Relaxed surfaces of FeCdIn2Cu4Te8 (P-4)

Miller indices refer to the conventional cell with roughly a = 6.2 Å, c = 12.3 Å. A slab's termination, or an adsorbate's site, needn't be the most stable one. Unless it was free, the lattice is the bulk crystal's, which may come from another functional.

A (102) slab (2 Cd, 8 Cu, 2 Fe, 4 In and 16 Te atoms, net moment 6.5 μB), relaxed in r2SCAN with the first 16 atoms held:
32
Lattice="6.1582 0 0 0 17.3996 0 0 0 21.2121" pbc="T T F"
Te 4.702 10.851 9.32
Cu 0 12.977 9.439
In 0 4.349 9.51
Te 4.5 6.654 9.522
Fe 0 8.681 9.493
Te 4.836 15.17 9.477
Cu 0 17.381 9.493
Te 4.604 2.028 9.672
Te 1.555 0.157 11.54
In 3.079 10.834 11.65
Te 1.322 13.011 11.631
Cu 3.079 2.206 11.721
Cu 3.079 6.502 11.668
Te 1.456 8.504 11.662
Cd 3.079 15.202 11.668
Te 1.658 4.356 11.815
Te 1.339 4.475 7.055
Te 1.13 17.318 7.098
Te 1.282 12.828 7.159
Te 1.514 8.684 7.478
Cd 2.589 2.129 7.815
In 2.569 15.118 7.889
Cu 2.544 6.459 7.965
Cu 2.586 10.879 7.989
Fe 5.523 4.304 12.998
Cu 5.636 8.724 13.2
In 5.637 0.026 13.337
Cu 5.64 13.072 13.324
Te 4.585 6.53 13.744
Te 4.628 10.857 13.962
Te 4.289 2.303 14.073
Te 4.458 15.104 14.182

A (102) slab (2 Cd, 8 Cu, 2 Fe, 4 In and 16 Te atoms, net moment 6.5 μB), relaxed in r2SCAN with the first 16 atoms held:
32
Lattice="6.1582 0 0 0 17.3996 0 0 0 21.2121" pbc="T T F"
Te 4.458 15.104 5.78
Te 4.289 2.303 5.889
Te 4.628 10.857 6
Te 4.585 6.53 6.218
In 5.637 0.026 6.625
Cu 5.64 13.072 6.638
Cu 5.636 8.724 6.762
Fe 5.523 4.304 6.964
Te 1.658 4.356 8.147
Cu 3.079 2.206 8.241
Cu 3.079 6.502 8.295
Te 1.456 8.504 8.3
In 3.079 10.834 8.312
Te 1.322 13.011 8.331
Cd 3.079 15.202 8.295
Te 1.555 0.157 8.422
Te 4.653 2.036 10.287
Te 4.473 6.72 10.45
In 0.017 4.414 10.489
Fe 0.009 8.713 10.488
Te 4.835 15.194 10.502
Te 4.73 10.901 10.631
Cu 0.131 13.026 10.637
Cu 0.104 17.396 10.605
Cu 2.535 6.509 12.026
Cu 2.631 10.925 11.987
Cd 2.626 2.151 12.126
In 2.592 15.14 12.114
Te 1.526 8.742 12.5
Te 1.376 4.496 12.926
Te 1.339 12.849 12.904
Te 1.197 17.351 12.959

A (102) slab with H added as an adsorbate (2 Cd, 8 Cu, 2 Fe, 1 H, 4 In and 16 Te atoms, net moment 7.2 μB), relaxed in r2SCAN with the first 16 atoms held:
33
Lattice="6.1582 0 0 0 17.3996 0 0 0 21.2121" pbc="T T F"
Te 1.339 4.475 5.805
Te 1.13 17.318 5.848
Te 1.282 12.828 5.909
Te 1.514 8.684 6.228
Cd 2.589 2.129 6.565
In 2.569 15.118 6.639
Cu 2.544 6.459 6.715
Cu 2.586 10.879 6.739
Te 4.702 10.851 8.07
Fe 0 8.681 8.243
Cu 0 12.977 8.189
Te 4.836 15.17 8.227
Cu 0 17.381 8.243
In 0 4.349 8.26
Te 4.5 6.654 8.272
Te 4.604 2.028 8.422
Te 1.651 0.162 10.244
Te 1.475 8.449 10.434
Te 1.333 12.997 10.371
Cu 3.192 6.426 10.501
In 3.109 10.801 10.472
Cu 3.162 2.274 10.58
Te 1.567 4.375 10.586
Cd 3.173 15.133 10.582
Fe 5.334 4.53 11.651
In 5.729 0.126 12.03
Cu 5.675 8.766 11.972
Cu 5.679 13.105 12.107
Te 4.397 2.414 12.845
Te 4.408 6.697 12.762
Te 4.654 10.894 12.769
H 5.853 5.549 12.899
Te 4.618 15.198 13.009

A (102) slab with CO added as an adsorbate (1 C, 2 Cd, 8 Cu, 2 Fe, 4 In, 1 O and 16 Te atoms, net moment 4.3 μB), relaxed in r2SCAN with the first 16 atoms held:
34
Lattice="6.1582 0 0 0 17.3996 0 0 0 21.2121" pbc="T T F"
Te 1.339 4.475 5.805
Te 1.13 17.318 5.848
Te 1.282 12.828 5.909
Te 1.514 8.684 6.228
Cd 2.589 2.129 6.565
In 2.569 15.118 6.639
Cu 2.544 6.459 6.715
Cu 2.586 10.879 6.739
Te 4.702 10.851 8.07
Fe 0 8.681 8.243
Cu 0 12.977 8.189
Te 4.836 15.17 8.227
Cu 0 17.381 8.243
In 0 4.349 8.26
Te 4.5 6.654 8.272
Te 4.604 2.028 8.422
Te 1.66 0.123 10.257
Te 1.461 8.445 10.414
Te 1.344 12.965 10.369
Te 1.66 4.319 10.541
Cu 3.138 6.447 10.474
In 3.141 10.797 10.487
Cu 3.219 2.192 10.613
Cd 3.186 15.094 10.589
Cu 5.713 8.732 12.022
In 5.764 0.009 12.078
Cu 5.698 13.012 12.108
Fe 5.889 4.287 12.19
Te 4.727 6.472 12.444
Te 4.636 10.828 12.816
Te 4.436 2.304 12.875
Te 4.617 15.089 13.021
C 0.738 4.374 13.569
O 1.422 4.437 14.494

A (102) slab (2 Cd, 8 Cu, 2 Fe, 4 In and 16 Te atoms, net moment 6.5 μB), relaxed in r2SCAN with the first 16 atoms held:
32
Lattice="6.1582 0 0 0 17.3996 0 0 0 21.2121" pbc="T T F"
Te 1.339 4.475 5.805
Te 1.13 17.318 5.848
Te 1.282 12.828 5.909
Te 1.514 8.684 6.228
Cd 2.589 2.129 6.565
In 2.569 15.118 6.639
Cu 2.544 6.459 6.715
Cu 2.586 10.879 6.739
Te 4.702 10.851 8.07
Fe 0 8.681 8.243
Cu 0 12.977 8.189
Te 4.836 15.17 8.227
Cu 0 17.381 8.243
In 0 4.349 8.26
Te 4.5 6.654 8.272
Te 4.604 2.028 8.422
Te 1.651 0.115 10.245
Te 1.443 8.445 10.409
Te 1.349 12.973 10.364
Te 1.696 4.338 10.525
Cu 3.171 6.483 10.509
In 3.124 10.787 10.475
Cu 3.208 2.184 10.608
Cd 3.189 15.104 10.592
Fe 5.591 4.292 11.763
Cu 5.664 8.702 11.988
In 5.757 0.019 12.062
Cu 5.709 13.04 12.103
Te 4.648 6.499 12.569
Te 4.675 10.837 12.772
Te 4.416 2.279 12.891
Te 4.622 15.102 13.026
